Relaxed structures: P-43m Cu3NbSe4(110) on I-42d CuGaSe2(110)

2 cells of Cu3NbSe4(110) on 2 of CuGaSe2(110), with [1-10] along [1-10]; the film is strained by −0.5% and −1.8% in the plane and +0.9% along its normal. The learned potential PET-MAD placed the film on the substrate, for up to three pairs of terminations. DFT then relaxed up to 6 Å on each side of the interface, with the rest of the substrate held and the rest of the film rigid, and the same atoms of each slab alone.

The interface (60 Cu, 24 Ga, 12 Nb and 96 Se atoms), relaxed in r2SCAN+rVV10:
192
Lattice="4.6083 6.4309 0 -8.9742 6.4309 0 0 0 61.44" pbc="T T F"
Se -3.401 2.473 6.644
Se -5.584 8.904 6.644
Se -7.938 5.701 6.986
Se -1.146 5.7 6.986
Cu -1.494 3.41 7.589
Ga -5.898 6.819 7.564
Ga 0.893 6.819 7.564
Cu -3.676 9.841 7.589
Cu -6.474 9.459 8.786
Cu 0.317 9.459 8.786
Se 0.098 2.423 8.998
Se -4.485 5.522 8.994
Se 2.306 5.522 8.994
Ga -2.25 6.434 8.983
Ga 4.541 6.435 8.983
Se -2.085 8.853 8.998
Cu -5.586 6.423 10.939
Cu 1.205 6.423 10.939
Se -5.537 8.832 10.93
Se 1.254 8.832 10.93
Ga -1.067 3.226 10.954
Se -7.863 5.647 10.974
Se -1.071 5.647 10.974
Ga -3.25 9.657 10.954
Cu 0 0 12.932
Se 0.021 2.399 12.948
Ga -4.487 3.215 12.932
Ga 2.304 3.215 12.932
Se -4.448 5.639 12.917
Se 2.343 5.639 12.917
Cu -2.183 6.431 12.932
Se -2.161 8.83 12.948
Se -3.356 2.424 14.926
Cu -1.091 3.215 14.91
Se -1.07 5.615 14.895
Ga -5.579 6.431 14.91
Ga 1.213 6.431 14.91
Se -5.539 8.855 14.926
Cu -3.274 9.646 14.91
Se -3.253 12.045 14.895
Ga 0 0 16.888
Se 0.039 2.424 16.873
Cu -4.487 3.215 16.888
Cu 2.304 3.215 16.888
Se -4.466 5.615 16.904
Se 2.326 5.615 16.904
Ga -2.183 6.431 16.888
Se -2.144 8.855 16.873
Ga -1.091 3.215 18.866
Se -7.843 5.639 18.881
Se -1.052 5.639 18.881
Cu -5.579 6.431 18.866
Cu 1.213 6.431 18.866
Se -5.557 8.83 18.851
Se 1.234 8.83 18.851
Ga -3.274 9.646 18.866
Cu 0 0 20.844
Ga -4.487 3.215 20.844
Ga 2.304 3.215 20.844
Se -4.448 5.639 20.829
Se 2.343 5.639 20.829
Cu -2.183 6.431 20.844
Se 0.021 2.399 20.859
Se -2.161 8.83 20.859
Se -3.356 2.424 22.837
Cu -1.091 3.215 22.822
Se -1.07 5.615 22.807
Ga -5.579 6.431 22.822
Ga 1.213 6.431 22.822
Se -5.539 8.855 22.837
Cu -3.274 9.646 22.822
Se -3.253 12.045 22.807
Se 0.03 2.422 24.778
Cu 2.298 3.208 24.805
Se -4.46 5.61 24.815
Se 2.34 5.611 24.819
Ga -8.964 6.429 24.799
Ga -2.18 6.447 24.789
Se -2.154 8.869 24.784
Cu 0.116 9.638 24.805
Ga -1.2 3.19 26.735
Se -0.973 5.608 26.723
Se -5.533 8.802 26.748
Se -7.844 5.658 26.803
Cu -5.567 6.38 26.802
Se 1.178 8.725 26.758
Ga -3.246 9.663 26.811
Cu 1.384 6.264 26.939
Ga 2.064 3.676 28.183
Cu -2.344 6.704 28.243
Ga -4.603 3.37 28.59
Cu 4.408 6.391 28.647
Se 0.038 2.409 28.674
Se -4.392 5.731 28.763
Se -2.229 8.938 28.863
Se 2.193 5.754 29.101
Cu -1.173 2.772 30.629
Cu -5.635 5.96 30.697
Se 1.093 8.838 30.673
Se -3.365 12.126 30.717
Se -0.109 2.425 32.724
Nb 2.179 7.995 32.725
Se -2.336 8.801 32.726
Cu -0.068 9.605 32.739
Nb -2.315 11.219 32.731
Se -4.572 5.581 32.774
Se 2.206 5.596 32.775
Cu 4.465 6.447 32.759
Cu -1.271 3.179 34.732
Se -1.226 5.607 34.724
Cu -5.753 6.375 34.747
Cu 1.089 6.394 34.747
Se -5.717 8.809 34.723
Se 1.056 8.817 34.739
Cu -3.409 9.598 34.736
Se -3.431 12.035 34.764
Se -0.129 2.33 36.735
Cu 2.15 3.167 36.736
Nb -0.091 4.779 36.732
Se -4.616 5.545 36.735
Se 2.214 5.598 36.732
Cu -2.337 6.383 36.736
Nb -4.579 7.994 36.732
Se -2.273 8.814 36.732
Cu -1.233 3.165 38.739
Se -1.224 5.594 38.746
Cu -5.72 6.381 38.739
Cu 1.073 6.378 38.739
Se -5.711 8.809 38.746
Se 1.08 8.807 38.729
Cu -3.414 9.593 38.739
Se -3.407 12.023 38.729
Se -0.09 2.383 40.742
Se 2.175 5.545 40.745
Se -4.577 5.598 40.742
Cu 4.454 6.383 40.746
Nb 2.213 7.994 40.742
Se -2.312 8.761 40.745
Cu -0.033 9.598 40.746
Nb -2.274 11.209 40.742
Cu -1.231 3.163 42.749
Se -1.224 5.592 42.739
Cu -5.718 6.378 42.749
Cu 1.071 6.38 42.749
Se -5.711 8.807 42.739
Cu -3.416 9.596 42.749
Se 1.081 8.809 42.756
Se -3.406 12.024 42.756
Se -0.129 2.33 44.756
Cu 2.15 3.167 44.757
Nb -0.091 4.779 44.752
Se -4.616 5.545 44.756
Se 2.214 5.598 44.753
Cu -2.337 6.383 44.757
Nb -4.579 7.994 44.752
Se -2.273 8.814 44.753
Se 1.08 8.807 46.75
Se -3.407 12.023 46.75
Cu -1.233 3.165 46.759
Se -1.224 5.594 46.767
Cu -5.72 6.381 46.759
Cu 1.073 6.378 46.759
Se -5.711 8.809 46.767
Cu -3.414 9.593 46.759
Se -0.09 2.383 48.763
Se 2.175 5.545 48.766
Se -4.577 5.598 48.763
Cu 4.454 6.383 48.767
Nb 2.213 7.994 48.763
Se -2.312 8.761 48.766
Cu -0.033 9.598 48.767
Nb -2.274 11.209 48.763
Cu 1.017 6.38 50.733
Cu -3.47 9.596 50.733
Cu -1.202 3.12 50.797
Se -1.245 5.551 50.787
Cu -5.689 6.335 50.797
Se -5.732 8.766 50.787
Se 1.075 8.811 50.769
Se -3.412 12.026 50.769
Se 2.261 5.635 52.666
Se -2.226 8.85 52.666
Se -0.104 2.362 52.808
Cu 2.169 3.196 52.779
Nb -0.097 4.767 52.804
Se -4.591 5.578 52.808
Cu -2.318 6.411 52.779
Nb -4.584 7.982 52.804
Cu 0.938 6.638 54.288
Cu -3.55 9.853 54.288
Se -1.146 5.801 54.796
Se -5.633 9.016 54.796

The strained slab of P-43m Cu3NbSe4(110) alone (36 Cu, 12 Nb and 48 Se atoms), relaxed in r2SCAN+rVV10:
96
Lattice="4.6083 6.4309 0 -8.9742 6.4309 0 0 0 38.4" pbc="T T F"
Se -3.453 2.574 7.154
Se -7.94 5.789 7.154
Cu -1.336 3.362 7.607
Cu -5.823 6.577 7.607
Se 2.208 5.587 9.142
Se -2.279 8.802 9.142
Cu 4.48 6.433 9.178
Nb 2.205 7.998 9.154
Cu -0.007 9.649 9.178
Nb -2.282 11.214 9.154
Se -0.042 2.433 9.285
Se -4.529 5.649 9.285
Cu -1.29 3.166 11.215
Se -1.225 5.602 11.176
Cu -5.777 6.382 11.215
Cu 1.105 6.355 11.15
Se -5.712 8.817 11.176
Se 1.054 8.786 11.18
Cu -3.382 9.57 11.15
Se -3.433 12.002 11.18
Se -0.123 2.337 13.186
Cu 2.155 3.174 13.187
Nb -0.086 4.785 13.183
Se -4.611 5.552 13.186
Se 2.219 5.605 13.183
Cu -2.332 6.39 13.187
Nb -4.573 8.001 13.183
Se -2.268 8.82 13.183
Cu -1.228 3.172 15.19
Se -1.218 5.601 15.197
Cu -5.715 6.387 15.19
Cu 1.078 6.385 15.19
Se -5.705 8.816 15.197
Se 1.085 8.814 15.18
Cu -3.409 9.6 15.19
Se -3.402 12.03 15.18
Se -0.085 2.39 17.194
Se -4.572 5.605 17.194
Se 2.181 5.552 17.197
Cu 4.46 6.39 17.197
Nb 2.218 8.001 17.193
Se -2.306 8.768 17.197
Cu -0.028 9.605 17.197
Nb -2.269 11.216 17.193
Cu -1.226 3.17 19.2
Se -1.219 5.599 19.191
Cu -5.713 6.385 19.2
Cu 1.076 6.387 19.2
Se -5.706 8.814 19.191
Se 1.086 8.816 19.208
Cu -3.411 9.603 19.2
Se -3.401 12.031 19.208
Se -0.123 2.337 21.207
Cu 2.155 3.174 21.208
Nb -0.086 4.785 21.204
Se -4.611 5.552 21.207
Se 2.219 5.605 21.204
Cu -2.332 6.39 21.208
Nb -4.573 8.001 21.204
Se -2.268 8.82 21.204
Cu -1.228 3.172 23.21
Se -1.218 5.601 23.218
Cu -5.715 6.387 23.21
Cu 1.078 6.385 23.21
Se -5.705 8.816 23.218
Se 1.085 8.814 23.201
Cu -3.409 9.6 23.21
Se -3.402 12.03 23.201
Se -0.085 2.39 25.214
Se -4.572 5.605 25.214
Se 2.181 5.552 25.217
Cu 4.46 6.39 25.218
Nb 2.218 8.001 25.214
Se -2.306 8.768 25.217
Cu -0.028 9.605 25.218
Nb -2.269 11.216 25.214
Cu -1.197 3.127 27.248
Se -1.239 5.558 27.238
Cu -5.684 6.342 27.248
Cu 1.022 6.387 27.185
Se -5.727 8.773 27.238
Se 1.08 8.818 27.221
Cu -3.465 9.602 27.185
Se -3.407 12.033 27.221
Se 2.266 5.642 29.117
Se -2.221 8.857 29.117
Cu 2.175 3.203 29.23
Cu -2.312 6.418 29.23
Se -0.098 2.369 29.259
Nb -0.091 4.774 29.256
Se -4.585 5.585 29.259
Nb -4.578 7.989 29.256
Cu 0.943 6.644 30.739
Cu -3.544 9.86 30.739
Se -1.141 5.808 31.248
Se -5.628 9.023 31.248
